Relaxed structures from a DFT study of these cases:
- methoxo(methyl)bis(methylcyclopentadienyl)hafnium adsorbed on a full inhibitor layer of acetic acid (bound by AcOH + NH2* → C2H3O2* + NH3; 4.3 per nm²) on amorphous Si3N4 with 4.3 NH2 and 4.3 NH per nm²
- the reaction N-H* + Hf(MeCp)2Me(OMe) → N-Hf(MeCp)2Me* + MeOH (Hf(MeCp)2Me(OMe) = methoxo(methyl)bis(methylcyclopentadienyl)hafnium) at a full inhibitor layer of acetic acid (bound by AcOH + NH2* → C2H3O2* + NH3; 4.3 per nm²) on amorphous Si3N4 with 4.3 NH2 and 4.3 NH per nm²
- the reaction N-H* + Hf(MeCp)2Me(OMe) → N-Hf(MeCp)2(OMe)* + CH4 (Hf(MeCp)2Me(OMe) = methoxo(methyl)bis(methylcyclopentadienyl)hafnium) at a full inhibitor layer of acetic acid (bound by AcOH + NH2* → C2H3O2* + NH3; 4.3 per nm²) on amorphous Si3N4 with 4.3 NH2 and 4.3 NH per nm²
- the reaction [C2H3O2]* + Hf(MeCp)2Me(OMe) → Me* + [C2H3O2]Hf(MeCp)2(OMe) (Hf(MeCp)2Me(OMe) = methoxo(methyl)bis(methylcyclopentadienyl)hafnium) at a full inhibitor layer of acetic acid (bound by AcOH + NH2* → C2H3O2* + NH3; 4.3 per nm²) on amorphous Si3N4 with 4.3 NH2 and 4.3 NH per nm²
- methoxo(methyl)bis(methylcyclopentadienyl)hafnium adsorbed on a full inhibitor layer of acetic acid (bound by AcOH + NH2* → C2H3O2* + NH3; 4.3 per nm²), less one molecule per cell, on amorphous Si3N4 with 4.3 NH2 and 4.3 NH per nm²
- the reaction N-H* + Hf(MeCp)2Me(OMe) → N-Hf(MeCp)2(OMe)* + CH4 (Hf(MeCp)2Me(OMe) = methoxo(methyl)bis(methylcyclopentadienyl)hafnium) at a full inhibitor layer of acetic acid (bound by AcOH + NH2* → C2H3O2* + NH3; 4.3 per nm²), less one molecule per cell, on amorphous Si3N4 with 4.3 NH2 and 4.3 NH per nm²
- the reaction [C2H3O2]* + Hf(MeCp)2Me(OMe) → Me* + [C2H3O2]Hf(MeCp)2(OMe) (Hf(MeCp)2Me(OMe) = methoxo(methyl)bis(methylcyclopentadienyl)hafnium) at a full inhibitor layer of acetic acid (bound by AcOH + NH2* → C2H3O2* + NH3; 4.3 per nm²), less one molecule per cell, on amorphous Si3N4 with 4.3 NH2 and 4.3 NH per nm²
- the reaction N-H* + Hf(MeCp)2Me(OMe) → N-Hf(MeCp)2Me* + MeOH (Hf(MeCp)2Me(OMe) = methoxo(methyl)bis(methylcyclopentadienyl)hafnium) at a full inhibitor layer of acetic acid (bound by AcOH + NH2* → C2H3O2* + NH3; 4.3 per nm²), less one molecule per cell, on amorphous Si3N4 with 4.3 NH2 and 4.3 NH per nm²

They can include metastable forms and reference structures, such as a clean host or a free molecule. Learned potentials proposed many of the starting structures, and made any amorphous part.

A slab (C22H52HfN42O9Si31), relaxed in r2SCAN+rVV10 with the first 39 atoms held:
157
Lattice="10.7284 0 0 0.5929 10.8538 0 0 0 30" pbc="T T F"
H 2.188 4.547 6
H 5.754 2.33 6.18
H 10.494 4.261 6.169
H 3.997 7.335 6.398
H 6.981 8.052 6.417
H 3.483 2.948 6.589
H 6.258 10.457 6.727
H 5.228 4.859 6.786
Si 1.007 4.577 6.898
H 1.956 8.568 7.009
H 10.335 1.802 7.178
N 3.734 6.919 7.282
Si 5.192 1.868 7.478
N 3.711 2.662 7.536
N 8.811 6.255 7.483
H 2.967 10.382 7.474
N 5.474 0.144 7.553
H 8.732 0.884 7.606
H 11.187 8.916 7.608
N 0.959 6.191 7.706
Si 7.428 7.49 7.714
N 8.138 0.096 7.828
Si 4.791 5.75 7.882
Si 2.231 7.385 7.867
N 10.335 8.554 8.019
N 1.193 3.546 8.275
Si 10.277 6.88 8.401
N 3.258 10.443 8.433
Si 10.619 2.415 8.501
N 6.178 6.616 8.522
Si 6.697 0.455 8.707
N 6.376 2.136 8.839
Si 2.889 3.427 8.774
Si 9.291 9.658 8.783
Si 8.696 4.95 8.914
N 7.897 8.588 8.904
N 9.094 3.269 8.985
N 3.942 4.813 9.137
N 2.371 7.853 9.543
Si 2.252 0.794 9.612
N 0.532 1.136 9.571
Si 3.474 9.264 9.636
Si 7.487 3.036 9.839
N 9.807 5.961 9.791
N 7.274 4.746 9.891
N 3.08 2.259 9.983
N 4.97 8.64 10.026
Si 6.63 8.917 10.031
Si 6.42 6.204 10.212
N 7.115 10.525 10.337
N 9.66 10.49 10.317
Si 3.94 5.096 10.829
N 3.392 10.56 10.808
Si 10.532 0.242 10.918
Si 1.958 7.087 11.118
N 7.057 7.586 11.072
N 5.011 6.301 11.244
N 2.306 5.353 11.258
N 7.746 2.473 11.47
Si 10.042 5.75 11.457
Si 8.441 10.277 11.502
Si 3.681 2.458 11.586
N 4.691 3.789 11.604
Si 4.678 7.951 11.643
N 0.948 9.672 11.684
N 10.536 4.109 11.817
N 11.112 7.051 11.788
N 4.73 1.248 12.162
N 3.019 8.005 12.172
N 10.48 1.368 12.274
Si 9.404 2.774 12.31
Si 1.455 4.246 12.298
Si 4.341 10.707 12.258
N 8.966 8.822 12.396
Si 6.433 1.676 12.473
N 2.238 2.716 12.536
H 4.931 4.098 12.545
N 8.736 6.002 12.532
Si 7.936 7.472 12.498
Si 10.65 8.553 12.532
N 5.247 9.292 12.602
N 7.376 0.329 12.852
Si 2.098 9.349 12.949
Si 1.282 1.419 13.171
H 8.501 5.246 13.172
N 2.316 0.006 13.315
H 5.699 9.238 13.502
H 7.867 10.689 13.725
O 6.255 2.57 13.903
N 8.952 3.253 13.876
O 1.418 4.944 13.875
O 3.658 5.094 13.943
O 7.005 7.637 13.881
N 0.869 8.718 14.012
H 8.012 3.124 14.211
C 2.586 5.217 14.491
H 9.348 0.353 14.612
H 9.639 3.178 14.614
O 6.559 5.56 14.62
O 0.76 1.902 14.677
H 10.781 6.457 14.653
C 6.348 6.745 14.658
H 3.311 2.721 14.941
H 4.42 7.512 14.938
C 5.933 1.913 15.05
H 8.213 9.165 15.01
O 5.553 0.765 15.058
H 8.678 5.548 15.259
O 10.323 6.8 15.438
C 5.34 7.429 15.525
H 2.453 10.632 15.586
C 9.701 10.744 15.557
C 1.355 2.477 15.746
C 2.836 2.341 15.848
H 5.656 8.435 15.799
C 8.786 9.68 15.766
H 3.105 1.286 15.922
C 2.443 5.688 15.896
H 2.378 6.779 15.871
C 9.464 5.767 15.975
H 5.826 3.779 16.081
Hf 11.081 8.833 16.117
H 3.094 9.09 16.085
H 10.047 4.87 16.181
C 6.157 2.756 16.261
C 2.321 9.84 16.316
H 7.236 2.794 16.446
H 1.56 5.291 16.381
H 5.131 6.835 16.41
H 3.335 5.427 16.457
O 0.661 3.041 16.557
H 3.19 2.879 16.722
C 9.674 0.217 16.815
H 9.056 6.15 16.904
H 10.39 0.997 17.007
H 5.677 2.304 17.124
C 8.765 9.362 17.147
H 7.533 7.596 17.187
H 2.55 10.23 17.307
H 2.212 7.681 17.769
C 7.831 8.422 17.834
C 9.687 10.22 17.785
H 0.331 5.768 17.888
H 6.916 8.954 18.116
C 1.215 7.828 18.182
C 0.367 6.681 18.459
H 8.279 8.01 18.737
H 9.909 10.208 18.839
H 1.525 10.799 19.076
C 1.089 8.688 19.357
H 2.921 9.819 19.496
C 10.425 6.895 19.641
C 1.849 9.936 19.67
H 9.7 6.228 20.09
C 10.873 8.129 20.192
H 1.713 10.198 20.72
H 10.542 8.559 21.13

A slab (C21H48HfN42O8Si31), relaxed in r2SCAN+rVV10 with the first 39 atoms held:
151
Lattice="10.7284 0 0 0.5929 10.8538 0 0 0 30" pbc="T T F"
H 2.188 4.547 6
H 5.754 2.33 6.18
H 10.494 4.261 6.169
H 3.997 7.335 6.398
H 6.981 8.052 6.417
H 3.483 2.948 6.589
H 6.258 10.457 6.727
H 5.228 4.859 6.786
Si 1.007 4.577 6.898
H 1.956 8.568 7.009
H 10.335 1.802 7.178
N 3.734 6.919 7.282
Si 5.192 1.868 7.478
N 3.711 2.662 7.536
N 8.811 6.255 7.483
H 2.967 10.382 7.474
N 5.474 0.144 7.553
H 8.732 0.884 7.606
H 11.187 8.916 7.608
N 0.959 6.191 7.706
Si 7.428 7.49 7.714
N 8.138 0.096 7.828
Si 4.791 5.75 7.882
Si 2.231 7.385 7.867
N 10.335 8.554 8.019
N 1.193 3.546 8.275
Si 10.277 6.88 8.401
N 3.258 10.443 8.433
Si 10.619 2.415 8.501
N 6.178 6.616 8.522
Si 6.697 0.455 8.707
N 6.376 2.136 8.839
Si 2.889 3.427 8.774
Si 9.291 9.658 8.783
Si 8.696 4.95 8.914
N 7.897 8.588 8.904
N 9.094 3.269 8.985
N 3.942 4.813 9.137
N 2.371 7.853 9.543
Si 2.256 0.796 9.612
N 0.537 1.144 9.568
Si 3.471 9.263 9.637
Si 7.489 3.034 9.844
N 9.812 5.954 9.792
N 7.272 4.743 9.886
N 3.088 2.258 9.982
N 4.965 8.639 10.031
Si 6.625 8.914 10.026
Si 6.418 6.199 10.211
N 7.101 10.524 10.33
N 9.645 10.52 10.309
Si 3.939 5.088 10.832
N 3.399 10.563 10.81
Si 10.52 0.269 10.903
Si 1.963 7.072 11.112
N 7.046 7.585 11.066
N 5.008 6.295 11.24
N 2.306 5.343 11.27
N 7.751 2.477 11.48
Si 10.051 5.745 11.461
Si 8.425 10.301 11.488
Si 3.68 2.445 11.589
N 4.684 3.782 11.615
Si 4.679 7.942 11.643
N 0.951 9.678 11.61
N 0.386 7.059 11.774
N 10.556 4.118 11.857
N 4.736 1.244 12.174
N 3.012 8.002 12.165
N 10.473 1.368 12.278
Si 9.409 2.787 12.339
Si 1.478 4.237 12.341
Si 4.353 10.699 12.258
N 8.952 8.835 12.361
Si 6.437 1.691 12.485
N 2.24 2.685 12.538
N 8.725 6.005 12.502
Si 7.931 7.476 12.487
Si 10.632 8.574 12.45
H 4.918 4.098 12.556
N 5.255 9.279 12.608
N 7.377 0.339 12.855
Si 2.096 9.36 12.878
Si 1.274 1.398 13.18
H 8.525 5.304 13.212
N 2.91 10.831 13.318
H 5.634 9.193 13.539
H 7.797 10.649 13.686
O 6.26 2.594 13.907
N 8.958 3.225 13.907
O 1.531 4.824 13.945
O 3.746 5.191 13.934
O 7.015 7.623 13.884
N 0.817 8.805 13.942
H 8.007 3.342 14.21
H 9.645 3.483 14.601
C 2.71 5.042 14.551
O 6.772 5.509 14.624
O 0.769 1.821 14.707
H 10.069 6.33 14.722
C 6.492 6.677 14.702
H 8.924 0.67 14.82
H 3.411 2.387 14.962
O 5.633 0.773 15.076
C 5.999 1.927 15.06
H 4.561 7.372 15.125
H 7.949 9.325 15.221
H 3.098 0.776 15.544
C 8.824 0.096 15.731
C 5.512 7.276 15.659
C 2.941 1.827 15.775
C 1.482 2.132 15.821
C 10.096 6.319 15.803
Hf 10.934 9.079 15.883
C 8.607 9.796 15.938
C 2.69 5.053 16.049
H 5.824 8.267 15.986
H 5.939 3.787 16.11
H 1.383 7.093 16.25
C 6.26 2.758 16.271
H 8.427 5 16.338
H 2.957 9.344 16.298
H 7.344 2.776 16.426
H 3.424 4.322 16.387
H 3.052 6.02 16.395
H 1.719 4.839 16.479
H 5.368 6.616 16.511
C 9.291 5.575 16.642
C 11.093 6.972 16.632
H 3.398 2.076 16.727
O 0.913 2.608 16.768
C 9.51 0.351 16.941
C 2.09 9.677 16.886
H 10.204 1.157 17.109
H 5.8 2.303 17.143
H 2.242 10.721 17.157
C 8.762 9.371 17.286
H 7.816 7.442 17.395
H 2.105 9.111 17.826
C 9.71 10.23 17.882
C 9.786 5.686 17.974
C 10.884 6.518 17.989
C 7.953 8.341 17.994
H 6.966 8.753 18.229
H 9.35 5.215 18.847
H 8.426 8.043 18.928
H 10.067 10.15 18.899
H 2.057 6.757 18.97
C 0.988 6.881 19.172
H 0.848 7.924 19.479
H 0.737 6.251 20.025

A slab (C8H32N42O8Si31), relaxed in r2SCAN+rVV10 with the first 39 atoms held:
121
Lattice="10.7284 0 0 0.5929 10.8538 0 0 0 25" pbc="T T F"
H 2.188 4.547 6
H 5.754 2.33 6.18
H 10.494 4.261 6.169
H 3.997 7.335 6.398
H 6.981 8.052 6.418
H 3.483 2.948 6.589
H 6.258 10.457 6.727
H 5.228 4.859 6.786
Si 1.007 4.577 6.898
H 1.956 8.568 7.009
H 10.335 1.802 7.179
N 3.734 6.919 7.282
Si 5.192 1.868 7.478
N 3.711 2.662 7.536
N 8.811 6.255 7.483
H 2.967 10.382 7.474
N 5.474 0.144 7.553
H 8.732 0.884 7.606
H 11.187 8.916 7.608
N 0.959 6.191 7.706
Si 7.428 7.49 7.714
N 8.138 0.096 7.828
Si 4.791 5.75 7.882
Si 2.231 7.385 7.867
N 10.335 8.554 8.019
N 1.193 3.546 8.275
Si 10.277 6.88 8.401
N 3.258 10.443 8.433
Si 10.619 2.415 8.501
N 6.178 6.616 8.522
Si 6.697 0.455 8.707
N 6.376 2.136 8.839
Si 2.889 3.427 8.774
Si 9.291 9.658 8.783
Si 8.696 4.95 8.914
N 7.897 8.588 8.904
N 9.094 3.269 8.985
N 3.942 4.813 9.137
N 2.371 7.853 9.543
Si 2.259 0.797 9.613
N 0.539 1.136 9.558
Si 3.481 9.262 9.636
Si 7.496 3.032 9.831
N 9.8 5.96 9.785
N 7.27 4.74 9.883
N 3.08 2.265 9.997
N 4.978 8.643 10.027
Si 6.638 8.919 10.037
Si 6.422 6.199 10.214
N 7.104 10.532 10.346
N 9.643 10.514 10.316
Si 3.93 5.093 10.828
N 3.412 10.564 10.809
Si 10.523 0.261 10.895
Si 1.959 7.076 11.108
N 7.043 7.588 11.081
N 5.009 6.291 11.235
N 2.303 5.345 11.285
N 7.771 2.454 11.447
Si 10.028 5.75 11.45
Si 8.427 10.327 11.517
Si 3.662 2.455 11.617
N 4.654 3.797 11.633
Si 4.699 7.941 11.637
N 0.957 9.679 11.618
N 11.101 7.059 11.745
N 10.522 4.11 11.809
N 3.03 7.996 12.149
N 4.738 1.263 12.207
N 10.481 1.36 12.258
Si 9.419 2.776 12.303
Si 1.439 4.234 12.318
Si 4.367 10.707 12.258
Si 10.63 8.569 12.44
N 8.947 8.852 12.379
Si 6.448 1.736 12.482
N 8.706 6.001 12.499
Si 7.928 7.486 12.508
N 2.219 2.702 12.568
H 4.924 4.104 12.564
N 5.267 9.283 12.606
N 7.392 0.389 12.895
Si 2.128 9.36 12.853
Si 1.264 1.388 13.195
H 8.613 5.335 13.264
N 2.928 10.837 13.317
H 5.569 9.146 13.56
H 7.859 10.72 13.749
O 6.271 2.824 13.755
N 9.024 3.27 13.898
O 1.299 4.922 13.867
O 6.931 7.528 13.86
N 0.855 8.802 13.879
O 3.487 5.206 14.283
H 9.831 3.594 14.419
H 8.549 2.598 14.483
C 2.325 5.33 14.621
H 0.922 8.146 14.642
O 0.729 1.793 14.707
C 6.047 2.41 15.019
H 3.318 2.5 15.07
C 7.235 7.089 15.108
O 5.909 1.243 15.308
O 8.326 6.681 15.413
H 5.191 6.699 15.552
H 5.216 4.24 15.685
H 3.005 0.949 15.808
C 1.344 2.295 15.806
C 2.81 2.017 15.909
H 6.957 4.111 15.895
C 1.891 5.913 15.931
H 0.848 6.224 15.911
C 6.019 3.557 15.975
C 6.048 7.194 16.014
H 5.791 8.248 16.143
H 2.553 6.733 16.208
O 0.7 2.92 16.607
H 1.976 5.131 16.691
H 3.201 2.394 16.849
H 5.874 3.2 16.99
H 6.276 6.756 16.982

A slab (C22H52HfN42O9Si31), relaxed in r2SCAN+rVV10 with the first 39 atoms held:
157
Lattice="10.7284 0 0 0.5929 10.8538 0 0 0 30" pbc="T T F"
H 2.188 4.547 6
H 5.754 2.33 6.18
H 10.494 4.261 6.169
H 3.997 7.335 6.398
H 6.981 8.052 6.417
H 3.483 2.948 6.589
H 6.258 10.457 6.727
H 5.228 4.859 6.786
Si 1.007 4.577 6.898
H 1.956 8.568 7.009
H 10.335 1.802 7.178
N 3.734 6.919 7.282
Si 5.192 1.868 7.478
N 3.711 2.662 7.536
N 8.811 6.255 7.483
H 2.967 10.382 7.474
N 5.474 0.144 7.553
H 8.732 0.884 7.606
H 11.187 8.916 7.608
N 0.959 6.191 7.706
Si 7.428 7.49 7.714
N 8.138 0.096 7.828
Si 4.791 5.75 7.882
Si 2.231 7.385 7.867
N 10.335 8.554 8.019
N 1.193 3.546 8.275
Si 10.277 6.88 8.401
N 3.258 10.443 8.433
Si 10.619 2.415 8.501
N 6.178 6.616 8.522
Si 6.697 0.455 8.707
N 6.376 2.136 8.839
Si 2.889 3.427 8.774
Si 9.291 9.658 8.783
Si 8.696 4.95 8.914
N 7.897 8.588 8.904
N 9.094 3.269 8.985
N 3.942 4.813 9.137
N 2.371 7.853 9.543
Si 2.258 0.796 9.611
N 0.538 1.141 9.563
Si 3.476 9.262 9.635
Si 7.49 3.036 9.84
N 9.803 5.959 9.795
N 7.27 4.743 9.884
N 3.085 2.26 9.984
N 4.971 8.637 10.029
Si 6.631 8.914 10.031
Si 6.42 6.199 10.212
N 7.104 10.525 10.334
N 9.644 10.517 10.311
Si 3.937 5.092 10.831
N 3.406 10.563 10.808
Si 10.523 0.26 10.896
Si 1.96 7.074 11.111
N 7.06 7.581 11.068
N 5.011 6.296 11.244
N 2.304 5.344 11.273
N 7.753 2.485 11.476
Si 10.043 5.745 11.463
Si 8.426 10.308 11.499
Si 3.678 2.45 11.592
N 4.676 3.79 11.62
Si 4.679 7.944 11.642
N 0.96 9.673 11.605
N 10.534 4.111 11.843
N 11.111 7.058 11.767
N 4.739 1.251 12.174
N 3.016 8.001 12.163
N 10.481 1.36 12.269
Si 9.403 2.764 12.334
Si 1.459 4.236 12.328
Si 4.363 10.703 12.252
N 8.96 8.845 12.376
Si 6.441 1.71 12.494
N 2.232 2.692 12.539
N 8.719 6.004 12.519
Si 7.938 7.486 12.494
Si 10.642 8.572 12.456
H 4.902 4.1 12.564
N 5.259 9.282 12.601
N 7.371 0.349 12.861
Si 2.103 9.363 12.876
Si 1.28 1.391 13.166
H 8.641 5.401 13.33
N 2.923 10.837 13.315
H 5.646 9.197 13.529
H 7.839 10.69 13.719
O 6.229 2.667 13.873
N 8.953 3.057 13.939
O 1.456 4.861 13.913
O 7.005 7.639 13.879
N 0.844 8.797 13.935
O 3.685 5.126 14.04
H 8.084 3.49 14.202
C 2.596 5.113 14.58
O 0.754 1.795 14.694
H 9.629 2.999 14.684
C 6.553 6.748 14.79
H 9.038 0.539 14.917
H 3.29 2.719 14.914
O 6.969 5.619 14.87
C 5.957 2.036 15.041
O 5.673 0.86 15.091
H 4.567 7.377 15.053
H 7.953 9.295 15.287
H 10.234 4.958 15.547
H 3.232 1.127 15.618
C 5.485 7.348 15.647
C 1.412 2.237 15.785
C 2.9 2.152 15.762
H 2.998 10.276 15.752
C 9.546 10.784 15.807
H 5.727 8.372 15.937
Hf 10.937 8.749 15.897
H 5.537 3.868 16.042
C 2.392 5.341 16.036
O 10.38 6.933 16.047
C 8.661 9.686 16.004
C 6.076 2.938 16.222
H 1.614 6.084 16.181
H 7.127 3.211 16.347
H 8.802 5.635 16.344
C 9.892 5.647 16.322
H 2.568 7.736 16.285
H 2.013 4.442 16.517
H 3.324 5.644 16.503
H 5.315 6.736 16.528
H 3.303 2.541 16.692
O 0.769 2.692 16.702
C 2.691 9.895 16.715
C 2.257 8.541 16.941
C 9.716 0.071 16.986
H 5.731 2.425 17.115
H 10.469 0.816 17.17
H 7.768 7.322 17.236
H 10.269 5.292 17.286
C 8.853 9.175 17.313
H 9.194 3.027 17.775
C 9.889 9.93 17.905
C 2.712 10.537 17.947
C 8.101 8.062 17.962
H 2.348 0.725 18.123
C 2.045 8.384 18.358
H 7.213 8.446 18.474
H 0.789 6.643 18.586
C 8.68 3.097 18.731
H 8.715 7.547 18.704
H 8.072 4.001 18.767
H 8.045 2.223 18.863
C 2.316 9.614 18.944
H 10.296 9.777 18.892
H 2.456 6.391 19.071
C 1.646 7.128 19.061
H 9.423 3.127 19.526
H 2.2 9.839 19.997
H 1.38 7.331 20.1

A slab (C21H48HfN42O9Si31), relaxed in r2SCAN+rVV10 with the first 39 atoms held:
152
Lattice="10.7284 0 0 0.5929 10.8538 0 0 0 30" pbc="T T F"
H 2.188 4.547 6
H 5.754 2.33 6.18
H 10.494 4.261 6.169
H 3.997 7.335 6.398
H 6.981 8.052 6.417
H 3.483 2.948 6.589
H 6.258 10.457 6.727
H 5.228 4.859 6.786
Si 1.007 4.577 6.898
H 1.956 8.568 7.009
H 10.335 1.802 7.178
N 3.734 6.919 7.282
Si 5.192 1.868 7.478
N 3.711 2.662 7.536
N 8.811 6.255 7.483
H 2.967 10.382 7.474
N 5.474 0.144 7.553
H 8.732 0.884 7.606
H 11.187 8.916 7.608
N 0.959 6.191 7.706
Si 7.428 7.49 7.714
N 8.138 0.096 7.828
Si 4.791 5.75 7.882
Si 2.231 7.385 7.867
N 10.335 8.554 8.019
N 1.193 3.546 8.275
Si 10.277 6.88 8.401
N 3.258 10.443 8.433
Si 10.619 2.415 8.501
N 6.178 6.616 8.522
Si 6.697 0.455 8.707
N 6.376 2.136 8.839
Si 2.889 3.427 8.774
Si 9.291 9.658 8.783
Si 8.696 4.95 8.914
N 7.897 8.588 8.904
N 9.094 3.269 8.985
N 3.942 4.813 9.137
N 2.371 7.853 9.543
Si 2.254 0.793 9.613
N 0.535 1.136 9.566
Si 3.475 9.262 9.637
Si 7.487 3.036 9.839
N 9.803 5.965 9.793
N 7.272 4.745 9.886
N 3.081 2.259 9.983
N 4.97 8.635 10.025
Si 6.629 8.917 10.029
Si 6.422 6.203 10.214
N 7.107 10.526 10.335
N 9.649 10.498 10.314
Si 3.94 5.093 10.829
N 3.396 10.56 10.814
Si 10.521 0.251 10.901
Si 1.963 7.078 11.112
N 7.052 7.59 11.077
N 5.013 6.296 11.246
N 2.307 5.347 11.262
N 7.744 2.477 11.47
Si 10.042 5.747 11.46
Si 8.43 10.286 11.502
Si 3.677 2.451 11.588
N 4.677 3.789 11.617
Si 4.688 7.947 11.646
N 0.956 9.673 11.639
N 10.537 4.102 11.803
N 0.389 7.053 11.779
N 4.733 1.251 12.165
N 3.02 8.004 12.165
N 10.469 1.361 12.265
Si 9.399 2.78 12.31
Si 1.452 4.232 12.295
Si 4.354 10.707 12.263
N 8.971 8.829 12.386
Si 6.433 1.688 12.48
N 2.23 2.694 12.534
N 8.725 5.994 12.519
Si 7.945 7.472 12.497
Si 10.65 8.558 12.485
H 4.909 4.098 12.56
N 5.236 9.285 12.615
N 7.341 0.318 12.85
Si 2.111 9.364 12.897
Si 1.27 1.401 13.161
H 8.593 5.311 13.266
N 2.916 10.851 13.33
H 5.793 9.249 13.455
H 7.932 10.738 13.762
O 6.251 2.614 13.884
N 8.962 3.25 13.88
O 1.415 4.876 13.87
O 7.017 7.645 13.878
O 3.647 5.105 14.027
N 0.858 8.798 13.973
H 8.013 3.179 14.208
C 2.544 5.15 14.536
H 9.214 0.454 14.615
H 9.634 3.139 14.627
O 0.714 1.839 14.669
O 6.862 5.604 14.816
C 6.501 6.75 14.752
C 5.859 2.007 15.038
H 3.226 2.797 15.037
H 4.514 7.367 14.992
O 5.5 0.854 15.075
H 8.422 9.019 15.15
H 9.995 5.184 15.485
C 8.839 0.138 15.577
C 5.432 7.377 15.588
H 3.082 1.24 15.79
C 1.277 2.386 15.757
H 5.673 8.412 15.832
C 2.758 2.274 15.874
Hf 10.931 8.87 15.937
C 8.762 9.752 15.877
H 3.006 10.27 15.906
H 5.353 3.835 15.988
C 2.299 5.49 15.96
H 1.669 6.376 15.995
O 10.173 7.129 16.087
C 5.932 2.936 16.204
H 6.965 3.264 16.334
C 9.763 5.816 16.345
H 1.728 4.703 16.449
H 3.24 5.656 16.474
H 8.683 5.783 16.512
H 5.276 6.792 16.491
O 0.565 2.929 16.57
C 8.73 0.945 16.722
C 2.382 9.867 16.689
H 9.179 1.922 16.835
H 3.089 2.697 16.817
H 3.084 7.769 16.77
H 5.592 2.427 17.101
C 2.405 8.521 17.128
H 10.27 5.408 17.223
C 8.301 9.82 17.224
H 0.488 0.711 17.337
C 1.373 10.534 17.415
H 7.702 7.774 17.466
C 8.041 0.236 17.714
C 7.59 8.737 17.967
C 1.415 8.343 18.124
H 6.519 8.945 18.057
C 0.766 9.59 18.281
H 1.443 6.206 18.401
H 7.853 0.582 18.723
C 1.136 7.113 18.922
H 7.975 8.628 18.985
H 10.674 9.794 18.952
H 10.803 7.025 19.157
H 1.681 7.147 19.87

A slab (C8H32N42O8Si31), relaxed in r2SCAN+rVV10 with the first 39 atoms held:
121
Lattice="10.7284 0 0 0.5929 10.8538 0 0 0 25" pbc="T T F"
H 2.188 4.547 6
H 5.754 2.33 6.18
H 10.494 4.261 6.169
H 3.997 7.335 6.398
H 6.981 8.052 6.418
H 3.483 2.948 6.589
H 6.258 10.457 6.727
H 5.228 4.859 6.786
Si 1.007 4.577 6.898
H 1.956 8.568 7.009
H 10.335 1.802 7.179
N 3.734 6.919 7.282
Si 5.192 1.868 7.478
N 3.711 2.662 7.536
N 8.811 6.255 7.483
H 2.967 10.382 7.474
N 5.474 0.144 7.553
H 8.732 0.884 7.606
H 11.187 8.916 7.608
N 0.959 6.191 7.706
Si 7.428 7.49 7.714
N 8.138 0.096 7.828
Si 4.791 5.75 7.882
Si 2.231 7.385 7.867
N 10.335 8.554 8.019
N 1.193 3.546 8.275
Si 10.277 6.88 8.401
N 3.258 10.443 8.433
Si 10.619 2.415 8.501
N 6.178 6.616 8.522
Si 6.697 0.455 8.707
N 6.376 2.136 8.839
Si 2.889 3.427 8.774
Si 9.291 9.658 8.783
Si 8.696 4.95 8.914
N 7.897 8.588 8.904
N 9.094 3.269 8.985
N 3.942 4.813 9.137
N 2.371 7.853 9.543
Si 2.259 0.796 9.616
N 0.539 1.143 9.567
Si 3.478 9.263 9.637
Si 7.492 3.034 9.836
N 9.802 5.959 9.783
N 7.27 4.74 9.883
N 3.079 2.266 9.996
N 4.976 8.645 10.031
Si 6.635 8.917 10.034
Si 6.42 6.199 10.214
N 7.105 10.529 10.34
N 9.646 10.523 10.313
Si 3.933 5.091 10.829
N 3.406 10.561 10.81
Si 10.523 0.269 10.906
Si 1.962 7.074 11.107
N 7.04 7.587 11.081
N 5.008 6.291 11.234
N 2.304 5.344 11.277
Si 10.033 5.749 11.446
N 7.756 2.468 11.466
Si 8.43 10.317 11.504
Si 3.661 2.454 11.614
N 4.655 3.797 11.645
Si 4.699 7.941 11.64
N 0.953 9.681 11.62
N 11.104 7.057 11.745
N 10.527 4.106 11.798
N 3.029 7.996 12.149
N 4.739 1.255 12.178
N 10.478 1.368 12.278
Si 9.415 2.783 12.299
Si 1.441 4.233 12.312
Si 4.364 10.704 12.261
Si 10.632 8.566 12.439
N 8.951 8.845 12.366
Si 6.44 1.711 12.485
N 8.708 5.997 12.488
Si 7.933 7.482 12.501
N 2.22 2.706 12.566
H 4.883 4.113 12.585
N 5.269 9.281 12.614
N 7.398 0.372 12.885
Si 2.129 9.362 12.851
Si 1.281 1.401 13.218
H 8.615 5.305 13.231
N 2.927 10.836 13.315
H 5.512 9.146 13.587
H 7.799 10.67 13.707
O 6.232 2.695 13.852
N 8.995 3.326 13.871
O 1.296 4.932 13.856
O 6.942 7.497 13.863
N 0.854 8.806 13.88
O 3.492 5.203 14.241
H 8.244 2.888 14.378
H 9.784 3.513 14.476
C 2.337 5.314 14.6
H 0.914 8.153 14.647
H 9.522 0.313 14.756
O 0.884 1.822 14.763
C 5.738 2.131 14.987
O 5.595 0.937 15.108
C 7.419 7.297 15.114
O 8.599 7.214 15.354
H 4.732 3.883 15.625
C 9.837 0.539 15.774
C 0.532 1.005 15.816
H 5.54 6.526 15.757
C 1.93 5.874 15.932
C 5.431 3.15 16.034
H 0.877 6.147 15.953
H 9.207 1.352 16.147
C 6.308 7.216 16.114
H 2.563 6.725 16.181
H 5.84 8.2 16.205
H 6.344 3.692 16.294
H 10.305 10.529 16.422
O 1.307 0.789 16.7
H 2.101 5.103 16.688
H 5.016 2.663 16.911
H 6.693 6.912 17.083
